Relaxed structures from a DFT study of the reaction GeH4(g) → GeH3* + H* (dissociative adsorption; GeH3 goes to the Ge atom and H to the Ga atom) at the two atoms of one dimer (bare Ge and bare Ga) on clean Ge(001)-2×1

They can include metastable forms and reference structures, such as a clean host or a free molecule. Learned potentials proposed many of the starting structures, and made any amorphous part.

A slab (GaGe111H32, net moment 1 μB), relaxed in r2SCAN+rVV10 with the first 64 atoms held:
144
Lattice="16.001 0 0 0 16.001 0 0 0 22.5" pbc="T T F"
H 2 0.829 6
H 6 0.829 6
H 10.001 0.829 6
H 14.001 0.829 6
H 2 3.171 6
H 6 3.171 6
H 10.001 3.171 6
H 14.001 3.171 6
H 2 4.829 6
H 6 4.829 6
H 10.001 4.829 6
H 14.001 4.829 6
H 2 7.171 6
H 6 7.171 6
H 10.001 7.171 6
H 14.001 7.171 6
H 2 8.83 6
H 6 8.83 6
H 10.001 8.83 6
H 14.001 8.83 6
H 2 11.172 6
H 6 11.172 6
H 10.001 11.172 6
H 14.001 11.172 6
H 2 12.83 6
H 6 12.83 6
H 10.001 12.83 6
H 14.001 12.83 6
H 2 15.172 6
H 6 15.172 6
H 10.001 15.172 6
H 14.001 15.172 6
Ge 2 2 7
Ge 6 2 7
Ge 10.001 2 7
Ge 14.001 2 7
Ge 2 6 7
Ge 6 6 7
Ge 10.001 6 7
Ge 14.001 6 7
Ge 2 10.001 7
Ge 6 10.001 7
Ge 10.001 10.001 7
Ge 14.001 10.001 7
Ge 2 14.001 7
Ge 6 14.001 7
Ge 10.001 14.001 7
Ge 14.001 14.001 7
Ge 0 2 8.414
Ge 4 2 8.414
Ge 8.001 2 8.414
Ge 12.001 2 8.414
Ge 0 6 8.414
Ge 4 6 8.414
Ge 8.001 6 8.414
Ge 12.001 6 8.414
Ge 0 10.001 8.414
Ge 4 10.001 8.414
Ge 8.001 10.001 8.414
Ge 12.001 10.001 8.414
Ge 0 14.001 8.414
Ge 4 14.001 8.414
Ge 8.001 14.001 8.414
Ge 12.001 14.001 8.414
Ge 4.018 0 9.825
Ge 7.941 0 9.823
Ge 12.017 -0.001 9.824
Ge 15.943 0 9.824
Ge 4.064 3.999 9.823
Ge 7.988 4 9.823
Ge 12.06 4.001 9.828
Ge 15.99 4.002 9.824
Ge 4.011 8 9.825
Ge 7.937 8.001 9.827
Ge 12.006 8 9.831
Ge 15.933 8 9.826
Ge 4.062 12.002 9.822
Ge 7.986 12.001 9.823
Ge 12.061 11.998 9.828
Ge 15.99 12.001 9.824
Ge 1.973 0.001 11.145
Ge 9.975 0.001 11.141
Ge 2.034 4.003 11.145
Ge 10.028 4.01 11.148
Ge 1.965 8 11.144
Ge 2.033 12.001 11.146
Ge 10.027 11.995 11.148
Ge 9.962 8 11.157
Ge 5.976 0.001 11.333
Ge 13.974 0.001 11.327
Ge 6.031 4.001 11.326
Ge 14.032 4.001 11.325
Ge 5.968 8.001 11.33
Ge 13.966 8.001 11.333
Ge 6.029 12.001 11.326
Ge 14.032 11.999 11.327
Ge 2.005 2.002 12.532
Ge 10.008 2.001 12.527
Ge 1.998 6.002 12.538
Ge 1.997 10.001 12.533
Ge 2.005 14.002 12.535
Ge 10.006 14.001 12.529
Ge 10.017 5.998 12.555
Ge 10.011 10.002 12.552
Ge 6.008 2.004 12.793
Ge 14.01 2.003 12.795
Ge 6.006 5.997 12.789
Ge 13.983 5.997 12.804
Ge 6.002 10.006 12.787
Ge 13.983 10 12.807
Ge 6.007 14 12.792
Ge 14.011 13.998 12.794
Ge 0.097 1.87 14.131
Ge 8.104 1.884 14.125
Ge 3.917 2.13 14.127
Ge 11.919 2.146 14.119
Ge 3.917 5.87 14.125
Ge 11.91 5.917 14.141
Ge 0.08 6.126 14.126
Ge 8.079 6.153 14.147
Ge 8.074 9.846 14.143
Ge 0.083 9.867 14.127
Ge 3.912 10.127 14.122
Ge 11.906 10.116 14.135
Ge 3.919 13.869 14.13
Ge 11.919 13.877 14.116
Ge 0.096 14.126 14.131
Ge 8.101 14.115 14.129
Ge 3.02 -0.001 14.915
Ge 10.991 0.011 14.918
Ge 0.994 4.003 14.915
Ge 9.005 4.026 14.923
Ge 3.016 7.998 14.914
Ge 0.99 11.992 14.916
Ge 9.001 11.973 14.919
Ga 10.822 8.009 15.031
Ge 8.614 0.002 15.747
Ge 3.382 4.001 15.741
Ge 0.625 7.996 15.741
Ge 3.38 11.995 15.741
Ge 0.629 15.999 15.744
Ge 11.383 4.019 15.764
Ge 8.439 8.004 15.83
Ge 11.378 11.996 15.757

A slab (GaGe111H32, net moment 1 μB), relaxed in r2SCAN+rVV10 with the first 64 atoms held:
144
Lattice="16.001 0 0 0 16.001 0 0 0 22.5" pbc="T T F"
H 2 0.829 6
H 6 0.829 6
H 10.001 0.829 6
H 14.001 0.829 6
H 2 3.171 6
H 6 3.171 6
H 10.001 3.171 6
H 14.001 3.171 6
H 2 4.829 6
H 6 4.829 6
H 10.001 4.829 6
H 14.001 4.829 6
H 2 7.171 6
H 6 7.171 6
H 10.001 7.171 6
H 14.001 7.171 6
H 2 8.83 6
H 6 8.83 6
H 10.001 8.83 6
H 14.001 8.83 6
H 2 11.172 6
H 6 11.172 6
H 10.001 11.172 6
H 14.001 11.172 6
H 2 12.83 6
H 6 12.83 6
H 10.001 12.83 6
H 14.001 12.83 6
H 2 15.172 6
H 6 15.172 6
H 10.001 15.172 6
H 14.001 15.172 6
Ge 2 2 7
Ge 6 2 7
Ge 10.001 2 7
Ge 14.001 2 7
Ge 2 6 7
Ge 6 6 7
Ge 10.001 6 7
Ge 14.001 6 7
Ge 2 10.001 7
Ge 6 10.001 7
Ge 10.001 10.001 7
Ge 14.001 10.001 7
Ge 2 14.001 7
Ge 6 14.001 7
Ge 10.001 14.001 7
Ge 14.001 14.001 7
Ge 0 2 8.414
Ge 4 2 8.414
Ge 8.001 2 8.414
Ge 12.001 2 8.414
Ge 0 6 8.414
Ge 4 6 8.414
Ge 8.001 6 8.414
Ge 12.001 6 8.414
Ge 0 10.001 8.414
Ge 4 10.001 8.414
Ge 8.001 10.001 8.414
Ge 12.001 10.001 8.414
Ge 0 14.001 8.414
Ge 4 14.001 8.414
Ge 8.001 14.001 8.414
Ge 12.001 14.001 8.414
Ge 4.062 0 9.821
Ge 7.986 0 9.824
Ge 12.065 0 9.822
Ge 15.988 0 9.825
Ge 4.015 3.998 9.821
Ge 7.946 4.002 9.83
Ge 12.012 3.999 9.824
Ge 15.946 3.996 9.815
Ge 4.066 8 9.823
Ge 7.986 8.001 9.832
Ge 12.045 8 9.83
Ge 15.983 8.001 9.828
Ge 4.015 12.002 9.821
Ge 7.946 11.999 9.829
Ge 12.012 12.001 9.824
Ge 15.945 12.005 9.815
Ge 2.033 0.001 11.143
Ge 10.034 0 11.141
Ge 1.97 3.999 11.14
Ge 2.032 8.001 11.141
Ge 1.971 12.002 11.14
Ge 9.977 4.012 11.163
Ge 10.022 8.001 11.175
Ge 9.977 11.988 11.163
Ge 6.026 0 11.326
Ge 14.031 0 11.329
Ge 5.969 4.001 11.323
Ge 13.98 3.985 11.308
Ge 6.025 8 11.337
Ge 14.015 8.001 11.326
Ge 5.969 12 11.323
Ge 13.98 12.017 11.308
Ge 1.998 2.001 12.533
Ge 9.996 1.997 12.535
Ge 1.998 5.999 12.528
Ge 1.998 10.003 12.53
Ge 1.998 14.001 12.53
Ge 9.996 14.003 12.532
Ge 9.968 6.007 12.578
Ge 9.969 9.994 12.579
Ge 5.991 1.999 12.781
Ge 14.001 2 12.789
Ge 5.996 5.989 12.79
Ge 14.021 5.979 12.759
Ge 5.997 10.012 12.789
Ge 14.02 10.024 12.758
Ge 5.991 14.001 12.783
Ge 14.002 14.002 12.791
Ge 11.916 1.839 14.132
Ge 3.911 1.873 14.128
Ge 0.086 2.129 14.128
Ge 8.073 2.119 14.121
Ge 0.087 5.864 14.12
Ge 8.06 5.9 14.147
Ge 11.976 5.972 14.142
Ge 3.909 6.13 14.118
Ge 3.911 9.872 14.118
Ge 11.977 10.032 14.143
Ge 0.086 10.135 14.12
Ge 8.06 10.099 14.147
Ge 0.087 13.87 14.127
Ge 8.075 13.879 14.12
Ge 3.909 14.13 14.126
Ge 11.915 14.165 14.13
Ge 0.986 -0.001 14.913
Ge 8.978 -0.001 14.915
Ge 10.945 3.924 14.9
Ge 3.011 4.003 14.912
Ge 0.975 8 14.903
Ge 3.012 11.998 14.911
Ge 10.945 12.08 14.901
Ga 10.951 8.002 14.994
Ge 8.521 8 15.353
Ge 3.376 0 15.74
Ge 0.62 3.999 15.741
Ge 8.57 3.998 15.727
Ge 3.367 8.001 15.729
Ge 0.62 12 15.741
Ge 8.569 12.002 15.727
Ge 11.369 0.001 15.755

A slab (GaGe112H36, net moment 1 μB), relaxed in r2SCAN+rVV10 with the first 64 atoms held:
149
Lattice="16.001 0 0 0 16.001 0 0 0 25" pbc="T T F"
H 2 0.829 6
H 6 0.829 6
H 10.001 0.829 6
H 14.001 0.829 6
H 2 3.171 6
H 6 3.171 6
H 10.001 3.171 6
H 14.001 3.171 6
H 2 4.829 6
H 6 4.829 6
H 10.001 4.829 6
H 14.001 4.829 6
H 2 7.171 6
H 6 7.171 6
H 10.001 7.171 6
H 14.001 7.171 6
H 2 8.83 6
H 6 8.83 6
H 10.001 8.83 6
H 14.001 8.83 6
H 2 11.172 6
H 6 11.172 6
H 10.001 11.172 6
H 14.001 11.172 6
H 2 12.83 6
H 6 12.83 6
H 10.001 12.83 6
H 14.001 12.83 6
H 2 15.172 6
H 6 15.172 6
H 10.001 15.172 6
H 14.001 15.172 6
Ge 2 2 7
Ge 6 2 7
Ge 10.001 2 7
Ge 14.001 2 7
Ge 2 6 7
Ge 6 6 7
Ge 10.001 6 7
Ge 14.001 6 7
Ge 2 10.001 7
Ge 6 10.001 7
Ge 10.001 10.001 7
Ge 14.001 10.001 7
Ge 2 14.001 7
Ge 6 14.001 7
Ge 10.001 14.001 7
Ge 14.001 14.001 7
Ge 0 2 8.414
Ge 4 2 8.414
Ge 8.001 2 8.414
Ge 12.001 2 8.414
Ge 0 6 8.414
Ge 4 6 8.414
Ge 8.001 6 8.414
Ge 12.001 6 8.414
Ge 0 10.001 8.414
Ge 4 10.001 8.414
Ge 8.001 10.001 8.414
Ge 12.001 10.001 8.414
Ge 0 14.001 8.414
Ge 4 14.001 8.414
Ge 8.001 14.001 8.414
Ge 12.001 14.001 8.414
Ge 4.06 0 9.821
Ge 7.984 0 9.825
Ge 12.066 0 9.823
Ge 15.988 0 9.825
Ge 4.017 3.996 9.818
Ge 7.947 4.003 9.831
Ge 12.013 3.999 9.824
Ge 15.949 3.997 9.817
Ge 4.063 8 9.822
Ge 7.983 8.001 9.833
Ge 12.042 8 9.83
Ge 15.982 8.001 9.826
Ge 4.018 12.005 9.817
Ge 7.945 11.999 9.83
Ge 12.013 12.002 9.824
Ge 15.949 12.005 9.817
Ge 2.031 0 11.146
Ge 10.033 0 11.141
Ge 1.978 3.997 11.14
Ge 2.03 8.001 11.139
Ge 1.979 12.004 11.139
Ge 9.978 4.014 11.165
Ge 10.019 8 11.175
Ge 9.976 11.988 11.162
Ge 6.024 -0.001 11.327
Ge 14.031 0 11.331
Ge 5.968 4.001 11.323
Ge 13.981 3.986 11.309
Ge 6.022 8 11.336
Ge 14.013 8.001 11.324
Ge 5.967 11.999 11.323
Ge 13.981 12.017 11.308
Ge 1.998 2.001 12.535
Ge 9.995 1.997 12.535
Ge 1.994 5.996 12.52
Ge 1.996 10.007 12.518
Ge 1.996 14 12.533
Ge 9.994 14.004 12.532
Ge 9.965 6.008 12.582
Ge 9.961 9.995 12.577
Ge 5.987 2 12.782
Ge 14.001 2.001 12.79
Ge 5.986 5.989 12.79
Ge 14.019 5.98 12.758
Ge 5.985 10.011 12.789
Ge 14.017 10.022 12.756
Ge 5.986 14 12.784
Ge 14.001 14.001 12.792
Ge 11.915 1.84 14.132
Ge 3.908 1.872 14.132
Ge 0.085 2.129 14.132
Ge 8.071 2.119 14.12
Ge 0.099 5.864 14.094
Ge 8.052 5.904 14.147
Ge 11.977 5.975 14.147
Ge 3.898 6.138 14.118
Ge 3.898 9.861 14.119
Ge 11.971 10.034 14.138
Ge 0.1 10.135 14.087
Ge 8.05 10.096 14.145
Ge 0.085 13.868 14.132
Ge 8.072 13.88 14.119
Ge 3.904 14.126 14.131
Ge 11.913 14.165 14.13
Ge 8.975 -0.001 14.916
Ge 10.942 3.926 14.899
Ge 3.007 4.006 14.904
Ge 3.003 11.991 14.907
Ge 10.939 12.081 14.898
Ge 0.985 15.999 14.919
Ge 0.938 8.002 14.977
Ga 10.937 8.006 14.986
Ge 8.51 8 15.36
Ge 3.375 -0.001 15.742
Ge 0.62 4.011 15.729
Ge 8.567 3.999 15.723
Ge 0.612 11.982 15.728
Ge 8.564 12.001 15.723
Ge 11.366 0.002 15.754
Ge 3.386 7.999 15.76
H 13.817 8.625 16.529
H 0.214 8.044 16.841
H 14.486 6.365 17.42
Ge 14.768 7.856 17.431
H 14.822 8.432 18.835

A slab (GaGe112H36, net moment 1 μB), relaxed in r2SCAN+rVV10 with the first 64 atoms held:
149
Lattice="16.001 0 0 0 16.001 0 0 0 25" pbc="T T F"
H 2 0.829 6
H 6 0.829 6
H 10.001 0.829 6
H 14.001 0.829 6
H 2 3.171 6
H 6 3.171 6
H 10.001 3.171 6
H 14.001 3.171 6
H 2 4.829 6
H 6 4.829 6
H 10.001 4.829 6
H 14.001 4.829 6
H 2 7.171 6
H 6 7.171 6
H 10.001 7.171 6
H 14.001 7.171 6
H 2 8.83 6
H 6 8.83 6
H 10.001 8.83 6
H 14.001 8.83 6
H 2 11.172 6
H 6 11.172 6
H 10.001 11.172 6
H 14.001 11.172 6
H 2 12.83 6
H 6 12.83 6
H 10.001 12.83 6
H 14.001 12.83 6
H 2 15.172 6
H 6 15.172 6
H 10.001 15.172 6
H 14.001 15.172 6
Ge 2 2 7
Ge 6 2 7
Ge 10.001 2 7
Ge 14.001 2 7
Ge 2 6 7
Ge 6 6 7
Ge 10.001 6 7
Ge 14.001 6 7
Ge 2 10.001 7
Ge 6 10.001 7
Ge 10.001 10.001 7
Ge 14.001 10.001 7
Ge 2 14.001 7
Ge 6 14.001 7
Ge 10.001 14.001 7
Ge 14.001 14.001 7
Ge 0 2 8.414
Ge 4 2 8.414
Ge 8.001 2 8.414
Ge 12.001 2 8.414
Ge 0 6 8.414
Ge 4 6 8.414
Ge 8.001 6 8.414
Ge 12.001 6 8.414
Ge 0 10.001 8.414
Ge 4 10.001 8.414
Ge 8.001 10.001 8.414
Ge 12.001 10.001 8.414
Ge 0 14.001 8.414
Ge 4 14.001 8.414
Ge 8.001 14.001 8.414
Ge 12.001 14.001 8.414
Ge 4.063 0 9.822
Ge 7.986 0 9.824
Ge 12.065 0 9.822
Ge 15.988 0 9.825
Ge 4.016 3.999 9.822
Ge 7.944 4.001 9.828
Ge 12.01 3.999 9.824
Ge 15.945 3.997 9.816
Ge 4.067 8 9.823
Ge 7.986 8.001 9.831
Ge 12.047 8 9.828
Ge 15.984 8.001 9.827
Ge 4.017 12.002 9.822
Ge 7.944 12 9.828
Ge 12.011 12.001 9.824
Ge 15.945 12.005 9.816
Ge 2.033 0.001 11.144
Ge 10.034 -0.001 11.142
Ge 1.971 3.998 11.14
Ge 2.033 8.001 11.141
Ge 1.971 12.003 11.14
Ge 9.973 4.009 11.161
Ge 10.024 8 11.17
Ge 9.974 11.989 11.16
Ge 6.027 0 11.328
Ge 14.031 0 11.329
Ge 5.97 4.002 11.326
Ge 13.979 3.987 11.309
Ge 6.027 8 11.337
Ge 14.017 8.001 11.324
Ge 5.97 11.999 11.326
Ge 13.979 12.016 11.309
Ge 1.998 2.001 12.534
Ge 9.996 1.996 12.536
Ge 2.001 5.999 12.527
Ge 2.001 10.003 12.528
Ge 1.998 14 12.531
Ge 9.996 14.002 12.532
Ge 9.971 6.003 12.565
Ge 9.971 9.997 12.566
Ge 5.993 2 12.784
Ge 14 2 12.789
Ge 6.004 5.991 12.794
Ge 14.017 5.982 12.759
Ge 6.004 10.01 12.792
Ge 14.016 10.021 12.758
Ge 5.994 14.001 12.785
Ge 14 14.002 12.791
Ge 11.916 1.841 14.132
Ge 3.911 1.874 14.128
Ge 0.084 2.128 14.128
Ge 8.076 2.121 14.126
Ge 0.088 5.865 14.116
Ge 8.074 5.906 14.145
Ge 11.959 5.982 14.12
Ge 3.913 6.13 14.119
Ge 3.914 9.873 14.119
Ge 11.958 10.023 14.12
Ge 0.086 10.134 14.116
Ge 8.073 10.093 14.146
Ge 0.086 13.87 14.127
Ge 8.078 13.879 14.123
Ge 3.91 14.13 14.128
Ge 11.914 14.164 14.13
Ge 0.986 -0.001 14.914
Ge 8.98 0 14.918
Ge 10.954 3.93 14.902
Ge 3.012 4.005 14.915
Ge 0.982 7.999 14.896
Ge 3.012 11.998 14.914
Ge 10.952 12.076 14.903
Ga 11.001 8.003 15.097
Ge 8.542 8 15.362
Ge 3.375 0.001 15.74
Ge 0.618 4.002 15.739
Ge 8.578 4.002 15.726
Ge 3.37 8.002 15.729
Ge 0.618 11.997 15.739
Ge 8.577 11.999 15.726
Ge 11.371 0.001 15.754
H 14.152 8.027 16.307
H 11.761 7.998 17.006
Ge 13.235 7.966 17.518
H 13.399 6.662 18.279
H 13.406 9.182 18.411

A slab (GaGe112H36, net moment 1 μB), relaxed in r2SCAN+rVV10 with the first 64 atoms held:
149
Lattice="16.001 0 0 0 16.001 0 0 0 25" pbc="T T F"
H 2 0.829 6
H 6 0.829 6
H 10.001 0.829 6
H 14.001 0.829 6
H 2 3.171 6
H 6 3.171 6
H 10.001 3.171 6
H 14.001 3.171 6
H 2 4.829 6
H 6 4.829 6
H 10.001 4.829 6
H 14.001 4.829 6
H 2 7.171 6
H 6 7.171 6
H 10.001 7.171 6
H 14.001 7.171 6
H 2 8.83 6
H 6 8.83 6
H 10.001 8.83 6
H 14.001 8.83 6
H 2 11.172 6
H 6 11.172 6
H 10.001 11.172 6
H 14.001 11.172 6
H 2 12.83 6
H 6 12.83 6
H 10.001 12.83 6
H 14.001 12.83 6
H 2 15.172 6
H 6 15.172 6
H 10.001 15.172 6
H 14.001 15.172 6
Ge 2 2 7
Ge 6 2 7
Ge 10.001 2 7
Ge 14.001 2 7
Ge 2 6 7
Ge 6 6 7
Ge 10.001 6 7
Ge 14.001 6 7
Ge 2 10.001 7
Ge 6 10.001 7
Ge 10.001 10.001 7
Ge 14.001 10.001 7
Ge 2 14.001 7
Ge 6 14.001 7
Ge 10.001 14.001 7
Ge 14.001 14.001 7
Ge 0 2 8.414
Ge 4 2 8.414
Ge 8.001 2 8.414
Ge 12.001 2 8.414
Ge 0 6 8.414
Ge 4 6 8.414
Ge 8.001 6 8.414
Ge 12.001 6 8.414
Ge 0 10.001 8.414
Ge 4 10.001 8.414
Ge 8.001 10.001 8.414
Ge 12.001 10.001 8.414
Ge 0 14.001 8.414
Ge 4 14.001 8.414
Ge 8.001 14.001 8.414
Ge 12.001 14.001 8.414
Ge 4.063 0 9.822
Ge 7.987 0.001 9.825
Ge 12.065 0 9.823
Ge 15.988 0 9.825
Ge 4.016 3.998 9.822
Ge 7.943 4.001 9.827
Ge 12.01 3.999 9.823
Ge 15.945 3.996 9.815
Ge 4.067 8.001 9.824
Ge 7.986 8.001 9.831
Ge 12.047 8 9.828
Ge 15.984 8.001 9.827
Ge 4.017 12.001 9.823
Ge 7.946 12 9.829
Ge 12.011 12.001 9.824
Ge 15.945 12.005 9.816
Ge 2.033 0 11.144
Ge 10.035 0 11.143
Ge 1.971 3.997 11.139
Ge 2.033 8.002 11.141
Ge 1.97 12.001 11.142
Ge 9.972 4.009 11.158
Ge 10.023 8.004 11.169
Ge 9.976 11.988 11.163
Ge 6.028 0 11.328
Ge 14.031 0.001 11.329
Ge 5.97 4.002 11.326
Ge 13.979 3.986 11.308
Ge 6.027 8 11.338
Ge 14.016 8.002 11.325
Ge 5.971 11.999 11.326
Ge 13.979 12.017 11.309
Ge 1.998 2.001 12.533
Ge 9.995 1.998 12.536
Ge 2.001 5.998 12.525
Ge 2 10.002 12.533
Ge 1.999 14 12.531
Ge 9.997 14.003 12.534
Ge 9.964 6.005 12.557
Ge 9.974 9.995 12.571
Ge 5.994 2.001 12.785
Ge 14 2.001 12.789
Ge 6.003 5.991 12.794
Ge 14.017 5.981 12.757
Ge 6.005 10.009 12.794
Ge 14.016 10.023 12.759
Ge 5.995 14.001 12.785
Ge 14.001 14.003 12.791
Ge 11.916 1.842 14.133
Ge 3.91 1.874 14.128
Ge 0.084 2.128 14.128
Ge 8.077 2.121 14.128
Ge 0.088 5.865 14.113
Ge 8.073 5.907 14.145
Ge 11.951 5.982 14.103
Ge 3.912 6.13 14.119
Ge 3.915 9.873 14.121
Ge 11.964 10.025 14.129
Ge 0.083 10.133 14.122
Ge 8.075 10.09 14.148
Ge 0.087 13.871 14.126
Ge 8.078 13.878 14.124
Ge 3.911 14.13 14.127
Ge 11.914 14.164 14.132
Ge 0.987 0 14.914
Ge 8.979 -0.001 14.919
Ge 10.952 3.931 14.901
Ge 3.012 4.005 14.916
Ge 0.98 7.999 14.899
Ge 3.014 11.999 14.914
Ge 10.952 12.077 14.908
Ga 11.007 8.001 15.096
Ge 8.549 7.997 15.362
Ge 3.377 0.001 15.74
Ge 0.616 4.003 15.736
Ge 8.579 4.004 15.729
Ge 3.369 8.001 15.729
Ge 0.62 12 15.739
Ge 8.576 11.998 15.728
Ge 11.371 0.002 15.755
H 14.184 7.579 16.494
H 11.788 7.993 17.007
Ge 13.101 7.334 17.533
H 12.818 5.853 17.703
H 13.418 8.015 18.854

A slab (GaGe111H32, net moment 1 μB), relaxed in r2SCAN+rVV10 with the first 64 atoms held:
144
Lattice="16.001 0 0 0 16.001 0 0 0 25" pbc="T T F"
H 2 0.829 6
H 6 0.829 6
H 10.001 0.829 6
H 14.001 0.829 6
H 2 3.171 6
H 6 3.171 6
H 10.001 3.171 6
H 14.001 3.171 6
H 2 4.829 6
H 6 4.829 6
H 10.001 4.829 6
H 14.001 4.829 6
H 2 7.171 6
H 6 7.171 6
H 10.001 7.171 6
H 14.001 7.171 6
H 2 8.83 6
H 6 8.83 6
H 10.001 8.83 6
H 14.001 8.83 6
H 2 11.172 6
H 6 11.172 6
H 10.001 11.172 6
H 14.001 11.172 6
H 2 12.83 6
H 6 12.83 6
H 10.001 12.83 6
H 14.001 12.83 6
H 2 15.172 6
H 6 15.172 6
H 10.001 15.172 6
H 14.001 15.172 6
Ge 2 2 7
Ge 6 2 7
Ge 10.001 2 7
Ge 14.001 2 7
Ge 2 6 7
Ge 6 6 7
Ge 10.001 6 7
Ge 14.001 6 7
Ge 2 10.001 7
Ge 6 10.001 7
Ge 10.001 10.001 7
Ge 14.001 10.001 7
Ge 2 14.001 7
Ge 6 14.001 7
Ge 10.001 14.001 7
Ge 14.001 14.001 7
Ge 0 2 8.414
Ge 4 2 8.414
Ge 8.001 2 8.414
Ge 12.001 2 8.414
Ge 0 6 8.414
Ge 4 6 8.414
Ge 8.001 6 8.414
Ge 12.001 6 8.414
Ge 0 10.001 8.414
Ge 4 10.001 8.414
Ge 8.001 10.001 8.414
Ge 12.001 10.001 8.414
Ge 0 14.001 8.414
Ge 4 14.001 8.414
Ge 8.001 14.001 8.414
Ge 12.001 14.001 8.414
Ge 4.062 0 9.821
Ge 7.986 0 9.824
Ge 12.066 0 9.822
Ge 15.988 0 9.824
Ge 4.015 3.998 9.82
Ge 7.947 4.002 9.83
Ge 12.012 3.999 9.824
Ge 15.946 3.996 9.815
Ge 4.065 8 9.823
Ge 7.985 8.001 9.832
Ge 12.045 8 9.83
Ge 15.982 8.001 9.828
Ge 4.015 12.002 9.82
Ge 7.947 11.999 9.83
Ge 12.012 12.001 9.824
Ge 15.945 12.005 9.815
Ge 2.033 0.001 11.143
Ge 10.034 0 11.141
Ge 1.971 3.999 11.14
Ge 2.031 8.001 11.141
Ge 1.971 12.002 11.14
Ge 9.977 4.012 11.164
Ge 10.021 8 11.175
Ge 9.978 11.987 11.163
Ge 6.026 0 11.325
Ge 14.031 0 11.329
Ge 5.969 4.001 11.323
Ge 13.98 3.985 11.308
Ge 6.025 8 11.337
Ge 14.015 8.001 11.327
Ge 5.969 12 11.323
Ge 13.98 12.017 11.308
Ge 1.999 2.001 12.532
Ge 9.996 1.996 12.535
Ge 1.998 5.999 12.528
Ge 1.999 10.003 12.529
Ge 1.999 14.001 12.53
Ge 9.997 14.003 12.532
Ge 9.968 6.007 12.578
Ge 9.969 9.993 12.58
Ge 5.991 2 12.781
Ge 14.001 2 12.789
Ge 5.996 5.989 12.79
Ge 14.02 5.978 12.759
Ge 5.997 10.012 12.789
Ge 14.019 10.024 12.758
Ge 5.992 14.001 12.782
Ge 14.002 14.002 12.791
Ge 11.916 1.839 14.132
Ge 3.911 1.873 14.127
Ge 0.086 2.128 14.127
Ge 8.073 2.119 14.121
Ge 0.087 5.864 14.119
Ge 8.06 5.903 14.147
Ge 11.976 5.972 14.142
Ge 3.91 6.131 14.118
Ge 3.911 9.872 14.118
Ge 11.977 10.033 14.144
Ge 0.086 10.135 14.119
Ge 8.06 10.096 14.147
Ge 0.088 13.87 14.126
Ge 8.075 13.88 14.119
Ge 3.91 14.13 14.126
Ge 11.915 14.165 14.131
Ge 0.987 -0.001 14.912
Ge 8.978 0 14.916
Ge 10.943 3.924 14.9
Ge 3.013 4.004 14.912
Ge 0.976 8 14.902
Ge 3.013 11.999 14.911
Ge 10.943 12.081 14.901
Ga 10.951 8.003 14.995
Ge 8.521 8 15.358
Ge 3.377 0.001 15.74
Ge 0.62 3.999 15.74
Ge 8.568 3.999 15.725
Ge 3.367 8.002 15.729
Ge 0.621 12 15.74
Ge 8.567 12.002 15.726
Ge 11.369 0.001 15.755
